Relaxed structures from a DFT study of the hcp Ti(0001) / fcc Al(111) junction

They can include metastable forms and reference structures, such as a clean host or a free molecule. Learned potentials proposed many of the starting structures, and made any amorphous part.

The stack (Al20Ti20), relaxed in r2SCAN under constraints:
40
Lattice="5.7604 0 0 -2.8802 4.9886 0 0 0 34" pbc="T T F"
Ti 0 1.663 6.5
Ti 2.88 1.663 6.5
Ti -1.44 4.157 6.5
Ti 1.44 4.157 6.5
Ti 0 0 8.854
Ti 2.88 0 8.854
Ti -1.44 2.494 8.854
Ti 1.44 2.494 8.854
Ti 0.002 1.661 11.232
Ti 2.883 1.661 11.232
Ti -1.438 4.155 11.232
Ti 1.442 4.155 11.232
Ti -1.435 2.49 13.617
Ti 1.445 2.49 13.617
Ti -2.875 4.984 13.617
Ti 0.005 4.984 13.617
Ti 0.004 1.661 15.911
Ti 2.884 1.661 15.911
Ti -1.436 4.155 15.911
Ti 1.444 4.155 15.911
Al 1.439 0.83 18.188
Al 4.319 0.83 18.188
Al -0.002 3.325 18.188
Al 2.879 3.325 18.188
Al -0.005 1.668 20.465
Al 2.875 1.668 20.465
Al -1.445 4.162 20.465
Al 1.435 4.162 20.465
Al 2.862 0.021 22.788
Al 5.742 0.021 22.788
Al 1.421 2.515 22.788
Al 4.302 2.515 22.788
Al 1.426 0.854 25.096
Al 4.306 0.854 25.096
Al -0.015 3.348 25.096
Al 2.866 3.348 25.096
Al -0.015 1.685 27.368
Al 2.866 1.685 27.368
Al -1.455 4.18 27.368
Al 1.426 4.18 27.368

The stack (Al20Ti20), relaxed in r2SCAN under constraints:
40
Lattice="5.7604 0 0 -2.8802 4.9886 0 0 0 34" pbc="T T F"
Ti 0 1.663 6.5
Ti 2.88 1.663 6.5
Ti -1.44 4.157 6.5
Ti 1.44 4.157 6.5
Ti 0 0 8.854
Ti 2.88 0 8.854
Ti -1.44 2.494 8.854
Ti 1.44 2.494 8.854
Ti 0.001 1.661 11.235
Ti 2.882 1.661 11.235
Ti -1.439 4.155 11.235
Ti 1.441 4.155 11.235
Ti 1.442 2.489 13.612
Ti 4.323 2.489 13.612
Ti 0.002 4.983 13.612
Ti 2.882 4.983 13.612
Ti -0.003 1.659 15.912
Ti 2.877 1.659 15.912
Ti -1.443 4.153 15.912
Ti 1.437 4.153 15.912
Al -1.437 2.489 18.185
Al 1.443 2.489 18.185
Al -2.877 4.984 18.185
Al 0.003 4.984 18.185
Al 0.006 1.654 20.455
Al 2.886 1.654 20.455
Al -1.434 4.148 20.455
Al 1.446 4.148 20.455
Al 1.459 0.809 22.777
Al 4.339 0.809 22.777
Al 0.019 3.303 22.777
Al 2.899 3.303 22.777
Al -1.426 2.473 25.083
Al 1.455 2.473 25.083
Al -2.866 4.967 25.083
Al 0.015 4.967 25.083
Al 0.015 1.641 27.354
Al 2.895 1.641 27.354
Al -1.426 4.135 27.354
Al 1.455 4.135 27.354

The stack (Al20Ti20), relaxed in r2SCAN under constraints:
40
Lattice="5.7604 0 0 -2.8802 4.9886 0 0 0 34" pbc="T T F"
Ti 0 1.663 6.5
Ti 2.88 1.663 6.5
Ti -1.44 4.157 6.5
Ti 1.44 4.157 6.5
Ti 0 0 8.854
Ti 2.88 0 8.854
Ti -1.44 2.494 8.854
Ti 1.44 2.494 8.854
Ti 0.003 1.661 11.233
Ti 2.884 1.661 11.233
Ti -1.437 4.155 11.233
Ti 1.444 4.155 11.233
Ti -1.434 2.493 13.617
Ti 1.447 2.493 13.617
Ti -2.874 4.987 13.617
Ti 0.006 4.987 13.617
Ti 0.008 1.662 15.917
Ti 2.888 1.662 15.917
Ti -1.432 4.156 15.917
Ti 1.448 4.156 15.917
Al 1.44 0.828 18.214
Al 4.32 0.828 18.214
Al 0 3.322 18.214
Al 2.88 3.322 18.214
Al 1.435 2.479 20.535
Al 4.315 2.479 20.535
Al -0.005 4.974 20.535
Al 2.875 4.974 20.535
Al 0.005 1.631 22.84
Al 2.885 1.631 22.84
Al -1.436 4.126 22.84
Al 1.445 4.126 22.84
Al 1.446 0.791 25.154
Al 4.326 0.791 25.154
Al 0.006 3.285 25.154
Al 2.886 3.285 25.154
Al 1.446 2.454 27.426
Al 4.326 2.454 27.426
Al 0.006 4.948 27.426
Al 2.886 4.948 27.426

The stack (Al20Ti20), relaxed in r2SCAN under constraints:
40
Lattice="5.7604 0 0 -2.8802 4.9886 0 0 0 34" pbc="T T F"
Ti 0 1.663 6.5
Ti 2.88 1.663 6.5
Ti -1.44 4.157 6.5
Ti 1.44 4.157 6.5
Ti 0 0 8.854
Ti 2.88 0 8.854
Ti -1.44 2.494 8.854
Ti 1.44 2.494 8.854
Ti 0.002 1.661 11.231
Ti 2.882 1.661 11.231
Ti -1.438 4.156 11.231
Ti 1.442 4.156 11.231
Ti -1.437 2.491 13.617
Ti 1.443 2.491 13.617
Ti -2.877 4.985 13.617
Ti 0.003 4.985 13.617
Ti 0.002 1.661 15.91
Ti 2.882 1.661 15.91
Ti -1.438 4.155 15.91
Ti 1.442 4.155 15.91
Al 1.442 0.828 18.188
Al 4.323 0.828 18.188
Al 0.002 3.323 18.188
Al 2.882 3.323 18.188
Al 0.016 1.658 20.48
Al 2.897 1.658 20.48
Al -1.424 4.152 20.48
Al 1.457 4.152 20.48
Al 1.479 0.813 22.82
Al 4.359 0.813 22.82
Al 0.039 3.308 22.82
Al 2.919 3.308 22.82
Al -1.406 2.475 25.125
Al 1.474 2.475 25.125
Al -2.846 4.969 25.125
Al 0.034 4.969 25.125
Al 0.034 1.644 27.396
Al 2.914 1.644 27.396
Al -1.406 4.138 27.396
Al 1.474 4.138 27.396

The stack (Al20Ti20), relaxed in r2SCAN under constraints:
40
Lattice="5.7604 0 0 -2.8802 4.9886 0 0 0 34" pbc="T T F"
Ti 0 1.663 6.5
Ti 2.88 1.663 6.5
Ti -1.44 4.157 6.5
Ti 1.44 4.157 6.5
Ti 0 0 8.854
Ti 2.88 0 8.854
Ti -1.44 2.494 8.854
Ti 1.44 2.494 8.854
Ti 0.001 1.66 11.235
Ti 2.881 1.66 11.235
Ti -1.439 4.155 11.235
Ti 1.441 4.155 11.235
Ti -1.437 2.488 13.614
Ti 1.443 2.488 13.614
Ti -2.877 4.983 13.614
Ti 0.003 4.983 13.614
Ti 0.001 1.659 15.913
Ti 2.881 1.659 15.913
Ti -1.439 4.153 15.913
Ti 1.441 4.153 15.913
Al -1.439 2.492 18.186
Al 1.441 2.492 18.186
Al -2.879 4.987 18.186
Al 0.001 4.987 18.186
Al -0.013 1.668 20.469
Al 2.867 1.668 20.469
Al -1.453 4.162 20.469
Al 1.427 4.162 20.469
Al 2.845 0.023 22.805
Al 5.725 0.023 22.805
Al 1.405 2.518 22.805
Al 4.285 2.518 22.805
Al 1.408 0.857 25.11
Al 4.288 0.857 25.11
Al -0.032 3.351 25.11
Al 2.848 3.351 25.11
Al -0.032 1.689 27.382
Al 2.848 1.689 27.382
Al -1.472 4.183 27.382
Al 1.408 4.183 27.382

The stack (Al20Ti20), relaxed in r2SCAN under constraints:
40
Lattice="5.7604 0 0 -2.8802 4.9886 0 0 0 34" pbc="T T F"
Ti 0 1.663 6.5
Ti 2.88 1.663 6.5
Ti -1.44 4.157 6.5
Ti 1.44 4.157 6.5
Ti 0 0 8.854
Ti 2.88 0 8.854
Ti -1.44 2.494 8.854
Ti 1.44 2.494 8.854
Ti 0.003 1.66 11.233
Ti 2.884 1.66 11.233
Ti -1.437 4.155 11.233
Ti 1.443 4.155 11.233
Ti -1.435 2.491 13.617
Ti 1.445 2.491 13.617
Ti -2.875 4.986 13.617
Ti 0.005 4.986 13.617
Ti 0.006 1.659 15.915
Ti 2.886 1.659 15.915
Ti -1.434 4.154 15.915
Ti 1.446 4.154 15.915
Al 1.443 0.823 18.216
Al 4.323 0.823 18.216
Al 0.003 3.318 18.216
Al 2.883 3.318 18.216
Al 1.439 2.478 20.547
Al 4.319 2.478 20.547
Al -0.002 4.972 20.547
Al 2.879 4.972 20.547
Al 1.443 0.819 22.871
Al 4.323 0.819 22.871
Al 0.003 3.313 22.871
Al 2.883 3.313 22.871
Al 0.005 1.65 25.181
Al 2.885 1.65 25.181
Al -1.435 4.144 25.181
Al 1.445 4.144 25.181
Al 1.445 2.481 27.452
Al 4.325 2.481 27.452
Al 0.005 4.976 27.452
Al 2.885 4.976 27.452

The stack (Al20Ti20, net moment 5.1 μB), relaxed in r2SCAN under constraints:
40
Lattice="5.7604 0 0 -2.8802 4.9886 0 0 0 34" pbc="T T F"
Ti 0 1.663 6.5
Ti 2.88 1.663 6.5
Ti -1.44 4.157 6.5
Ti 1.44 4.157 6.5
Ti 0 0 8.854
Ti 2.88 0 8.854
Ti -1.44 2.494 8.854
Ti 1.44 2.494 8.854
Ti 0.001 1.662 11.238
Ti 2.881 1.662 11.238
Ti -1.439 4.157 11.238
Ti 1.441 4.157 11.238
Ti -1.436 2.492 13.626
Ti 1.444 2.492 13.626
Ti -2.876 4.986 13.626
Ti 0.004 4.986 13.626
Ti 0.003 1.662 15.918
Ti 2.883 1.662 15.918
Ti -1.437 4.157 15.918
Ti 1.443 4.157 15.918
Al 1.437 0.832 18.196
Al 4.317 0.832 18.196
Al -0.003 3.326 18.196
Al 2.877 3.326 18.196
Al -0.007 1.67 20.473
Al 2.873 1.67 20.473
Al -1.447 4.164 20.473
Al 1.433 4.164 20.473
Al 2.858 0.023 22.797
Al 5.738 0.023 22.797
Al 1.418 2.517 22.797
Al 4.298 2.517 22.797
Al 1.421 0.856 25.105
Al 4.301 0.856 25.105
Al -0.019 3.35 25.105
Al 2.861 3.35 25.105
Al -0.019 1.688 27.376
Al 2.861 1.688 27.376
Al -1.459 4.182 27.376
Al 1.421 4.182 27.376

One of the parted halves (Ti20), relaxed in r2SCAN with the first 8 atoms held:
20
Lattice="5.7604 0 0 -2.8802 4.9886 0 0 0 34" pbc="T T F"
Ti 0 1.663 6.5
Ti 2.88 1.663 6.5
Ti -1.44 4.157 6.5
Ti 1.44 4.157 6.5
Ti 0 0 8.854
Ti 2.88 0 8.854
Ti -1.44 2.494 8.854
Ti 1.44 2.494 8.854
Ti 0 1.662 11.224
Ti 2.882 1.661 11.227
Ti -1.438 4.153 11.223
Ti 1.44 4.154 11.221
Ti 0 0.001 13.632
Ti 2.88 0.003 13.643
Ti 1.442 2.493 13.645
Ti -1.441 2.494 13.653
Ti 0.006 1.654 15.837
Ti -1.443 4.166 15.836
Ti 1.446 4.16 15.828
Ti 2.879 1.66 15.852

One of the parted halves (Ti20, net moment 10.1 μB), relaxed in r2SCAN with the first 8 atoms held:
20
Lattice="5.7604 0 0 -2.8802 4.9886 0 0 0 34" pbc="T T F"
Ti 0 1.663 6.5
Ti 2.88 1.663 6.5
Ti -1.44 4.157 6.5
Ti 1.44 4.157 6.5
Ti 0 0 8.854
Ti 2.88 0 8.854
Ti -1.44 2.494 8.854
Ti 1.44 2.494 8.854
Ti -0.001 1.664 11.227
Ti 2.878 1.664 11.225
Ti -1.441 4.157 11.225
Ti 1.439 4.157 11.226
Ti 2.876 0 13.657
Ti 5.758 0 13.659
Ti 1.437 2.494 13.657
Ti 4.317 2.495 13.657
Ti -0.003 1.664 15.889
Ti 2.878 1.664 15.89
Ti -1.443 4.158 15.89
Ti 1.437 4.157 15.889

One of the parted halves (Al20), relaxed in r2SCAN with the first 8 atoms held:
20
Lattice="5.7604 0 0 -2.8802 4.9886 0 0 0 34" pbc="T T F"
Al 1.421 0.856 25.105
Al 4.301 0.856 25.105
Al -0.019 3.35 25.105
Al 2.861 3.35 25.105
Al -0.019 1.688 27.376
Al 2.861 1.688 27.376
Al -1.459 4.182 27.376
Al 1.421 4.182 27.376
Al 1.438 0.819 18.2
Al 4.318 0.819 18.202
Al -0.002 3.313 18.202
Al 2.878 3.313 18.203
Al -0.004 1.656 20.51
Al 2.876 1.656 20.51
Al -1.444 4.151 20.51
Al 1.435 4.151 20.51
Al 2.869 0.008 22.807
Al 5.749 0.009 22.807
Al 1.429 2.502 22.807
Al 4.309 2.503 22.807
